Relaxed structures: Pnma CaSnO3(010) on P-4m2 AlGaAs2(001) [zincblende (100)]

1 cell of CaSnO3(010) on 2 of AlGaAs2(001), with [100] along [110]; the film is strained by +2.6% and −0.6% in the plane and −0.5% along its normal. The learned potential PET-MAD placed the film on the substrate, for up to three pairs of terminations. DFT then relaxed up to 6 Å on each side of the interface, with the rest of the substrate held and the rest of the film rigid, and the same atoms of each slab alone.

The interface (8 Al, 16 As, 10 Ca, 8 Ga, 30 O and 10 Sn atoms), relaxed in r2SCAN+rVV10:
82
Lattice="3.9959 3.9959 0 -3.9959 3.9959 0 0 0 53.76" pbc="T T F"
Ga 0 0 6.767
As -0.003 2.283 6.815
As 0 5.709 6.818
Al -1.999 5.991 8.31
Al 1.997 5.99 8.312
As -2.003 3.994 9.748
As 2.004 3.992 9.748
Ga 0 0 11.161
Ga 0 3.996 11.161
As 0 1.998 12.582
As 0 5.994 12.582
Al -1.998 1.998 13.997
Al 1.998 1.998 13.997
As -1.998 3.996 15.412
As 1.998 3.996 15.412
Ga 0 0 16.833
Ga 0 3.996 16.833
As 0 1.998 18.254
As 0 5.994 18.254
Al -1.998 1.998 19.669
Al 1.998 1.998 19.669
As -1.998 3.996 21.084
As 1.998 3.996 21.084
Ga -0.001 4.024 22.486
Ga -0.001 7.961 22.511
As -0.046 2.014 23.862
As 0.017 5.97 23.968
Al 1.92 2.065 25.265
Al -1.94 2.03 25.405
As 2.272 3.943 26.735
As -2.153 4.107 26.733
Ga 0.06 4.445 27.614
O -0.214 3.123 29
O 1.034 5.471 29.045
Sn -2.296 3.473 29.366
Sn 1.87 3.458 29.452
O -1.949 5.459 29.882
O 3.76 3.808 29.987
O -1.945 2.877 31.308
Ca -0.074 5.658 31.333
Ca 0.04 1.637 31.391
O 1.234 3.735 31.366
O 3.791 3.86 32.923
O -1.811 5.443 32.893
Sn -2.205 3.449 33.29
Sn 1.805 3.454 33.31
O -0.197 3.061 33.702
O 1.414 5.458 33.722
Ca -0.437 1.298 35.254
O 2.365 3.185 35.255
O -2.454 4.021 35.255
Ca -0.345 5.206 35.255
O -0.19 3.06 36.798
O 1.411 5.455 36.796
Sn -2.194 3.451 37.215
Sn 1.802 3.451 37.216
O 3.793 3.842 37.633
O -1.805 5.443 37.636
Ca 0.041 1.607 39.176
O -1.935 2.88 39.177
O 1.235 3.717 39.177
Ca -0.048 5.693 39.177
O 3.792 3.841 40.718
O -1.803 5.441 40.718
Sn -2.194 3.451 41.138
Sn 1.801 3.45 41.138
O -0.19 3.061 41.555
O 1.412 5.455 41.559
Ca -0.435 1.292 43.077
O 2.37 3.189 43.094
O -2.456 4.022 43.094
Ca -0.358 5.212 43.077
O -0.194 3.003 44.643
O 1.352 5.451 44.643
Sn 1.825 3.441 45.058
Sn -2.204 3.474 45.058
O 3.794 3.924 45.438
O -1.725 5.443 45.44
Ca -0.091 1.8 46.795
Ca 0.151 5.553 46.793
O -2.016 2.938 47.001
O 1.286 3.631 46.999

The strained slab of Pnma CaSnO3(010) alone (10 Ca, 30 O and 10 Sn atoms), relaxed in r2SCAN+rVV10:
50
Lattice="3.9959 3.9959 0 -3.9959 3.9959 0 0 0 32" pbc="T T F"
O -0.182 2.985 7.022
O 1.328 5.47 7.021
Sn -2.124 3.394 7.412
Sn 1.738 3.528 7.412
O -1.967 5.42 7.721
O -0.232 7.68 7.723
Ca -0.1 5.689 9.249
Ca 0.037 1.556 9.251
O -1.939 2.87 9.349
O 1.214 3.714 9.349
O 3.775 3.808 10.832
O -1.844 5.431 10.828
Sn -2.212 3.438 11.293
Sn 1.782 3.438 11.293
O -0.205 3.077 11.727
O 1.423 5.446 11.727
Ca -0.447 1.295 13.24
O 2.355 3.182 13.24
O -2.464 4.018 13.24
Ca -0.355 5.203 13.241
O -0.2 3.057 14.784
O 1.401 5.452 14.782
Sn -2.205 3.448 15.201
Sn 1.792 3.448 15.202
O 3.783 3.839 15.618
O -1.815 5.44 15.621
Ca 0.031 1.604 17.162
O -1.945 2.877 17.162
O 1.225 3.714 17.162
Ca -0.058 5.69 17.162
O 3.782 3.837 18.704
O -1.813 5.439 18.704
Sn -2.204 3.448 19.124
Sn 1.791 3.447 19.123
O -0.2 3.058 19.541
O 1.401 5.452 19.545
Ca -0.445 1.289 21.063
O 2.36 3.186 21.079
O -2.466 4.019 21.079
Ca -0.368 5.209 21.063
O -0.204 3 22.628
O 1.342 5.448 22.629
Sn 1.814 3.438 23.043
Sn -2.214 3.471 23.044
O 3.784 3.921 23.423
O -1.735 5.44 23.426
Ca -0.101 1.797 24.78
Ca 0.141 5.551 24.779
O -2.026 2.935 24.987
O 1.276 3.628 24.985

The interface (8 Al, 16 As, 10 Ca, 8 Ga, 30 O and 10 Sn atoms), relaxed in r2SCAN+rVV10:
82
Lattice="3.9959 3.9959 0 -3.9959 3.9959 0 0 0 53.76" pbc="T T F"
Ga 0 0 6.596
As -0.003 2.283 6.645
As 0 5.709 6.648
Al -1.999 5.991 8.139
Al 1.997 5.99 8.141
As -2.003 3.994 9.577
As 2.004 3.992 9.577
Ga 0 0 10.99
Ga 0 3.996 10.99
As 0 1.998 12.411
As 0 5.994 12.411
Al -1.998 1.998 13.826
Al 1.998 1.998 13.826
As -1.998 3.996 15.241
As 1.998 3.996 15.241
Ga 0 0 16.662
Ga 0 3.996 16.662
As 0 1.998 18.083
As 0 5.994 18.083
Al -1.998 1.998 19.498
Al 1.998 1.998 19.498
As -1.998 3.996 20.913
As 1.998 3.996 20.913
Ga 0.002 0.016 22.336
Ga -0.002 3.981 22.326
As 0.018 5.986 23.714
As -0.013 2.004 23.77
Al -1.96 5.948 25.124
Al 1.963 5.961 25.193
As 2.234 3.927 26.631
As -2.245 4.011 26.598
Ga -0.007 3.704 27.325
O -0.332 3.179 29.128
Ca -1.674 5.235 29.339
Ca 2.305 5.228 29.33
O 0.334 6.264 29.267
O 0.496 0.954 30.702
O 2.113 3.352 30.72
Sn 0.142 6.93 31.127
Sn 0.149 2.961 31.161
O -1.831 2.533 31.541
O -0.292 4.923 31.623
O 0.731 2.666 33.109
Ca -2.011 4.691 33.142
Ca 1.912 4.781 33.111
O -0.106 7.498 33.09
O -1.839 2.54 34.639
O -0.237 4.935 34.637
Sn 0.153 2.931 35.057
Sn 0.153 6.927 35.057
O 0.542 0.927 35.477
O 2.145 3.322 35.474
O -0.413 3.197 37.018
Ca 2.388 5.083 37.017
Ca -1.696 5.173 37.018
O 0.412 6.356 37.018
O 0.544 0.926 38.559
O 2.144 3.321 38.56
Sn 0.153 2.931 38.979
Sn 0.153 6.927 38.979
O -1.838 2.541 39.397
O -0.237 4.935 39.4
O 0.717 2.665 40.94
Ca -1.993 4.686 40.941
Ca 1.911 4.774 40.94
O -0.107 7.497 40.94
O -1.839 2.54 42.484
O -0.237 4.935 42.482
Sn 0.149 2.924 42.897
Sn 0.148 6.923 42.897
O 0.534 0.921 43.348
O 2.139 3.315 43.342
O -0.416 3.195 44.842
O 0.414 6.356 44.842
Ca 2.387 5.051 44.932
Ca -1.724 5.167 44.935
O 0.404 0.915 46.462
O 2.13 3.18 46.457
Sn 0.109 3.016 46.786
Sn 0.235 6.885 46.786
O -1.816 2.464 47.168
O -0.317 4.961 47.174

The strained slab of Pnma CaSnO3(010) alone (10 Ca, 30 O and 10 Sn atoms), relaxed in r2SCAN+rVV10:
50
Lattice="3.9959 3.9959 0 -3.9959 3.9959 0 0 0 32" pbc="T T F"
O -0.359 3.109 7.015
O 0.345 6.402 7.015
Ca -1.482 5.035 7.229
Ca 2.271 5.278 7.229
O 0.633 0.926 8.574
O 2.158 3.398 8.575
Sn 0.189 2.923 8.951
Sn 0.158 6.949 8.951
O -1.827 2.49 9.373
O -0.275 4.933 9.372
O 0.733 2.671 10.919
Ca -1.992 4.689 10.933
Ca 1.924 4.768 10.934
O -0.092 7.495 10.919
O -1.827 2.538 12.456
O -0.225 4.934 12.454
Sn 0.165 2.93 12.873
Sn 0.165 6.926 12.873
O 0.554 0.926 13.293
O 2.157 3.321 13.29
O -0.401 3.196 14.834
Ca 2.401 5.082 14.834
Ca -1.684 5.172 14.834
O 0.424 6.355 14.834
O 0.557 0.924 16.376
O 2.156 3.319 16.376
Sn 0.165 2.929 16.795
Sn 0.165 6.926 16.796
O -1.826 2.539 17.213
O -0.225 4.934 17.217
O 0.729 2.663 18.756
Ca -1.981 4.684 18.757
Ca 1.923 4.773 18.756
O -0.094 7.496 18.757
O -1.827 2.538 20.3
O -0.225 4.934 20.298
Sn 0.161 2.923 20.713
Sn 0.16 6.922 20.713
O 0.547 0.92 21.164
O 2.151 3.314 21.158
O -0.404 3.194 22.658
Ca 2.399 5.05 22.748
O 0.426 6.355 22.659
Ca -1.711 5.165 22.752
O 0.416 0.913 24.279
O 2.142 3.179 24.274
Sn 0.121 3.015 24.602
Sn 0.248 6.883 24.602
O -1.804 2.463 24.984
O -0.305 4.96 24.99
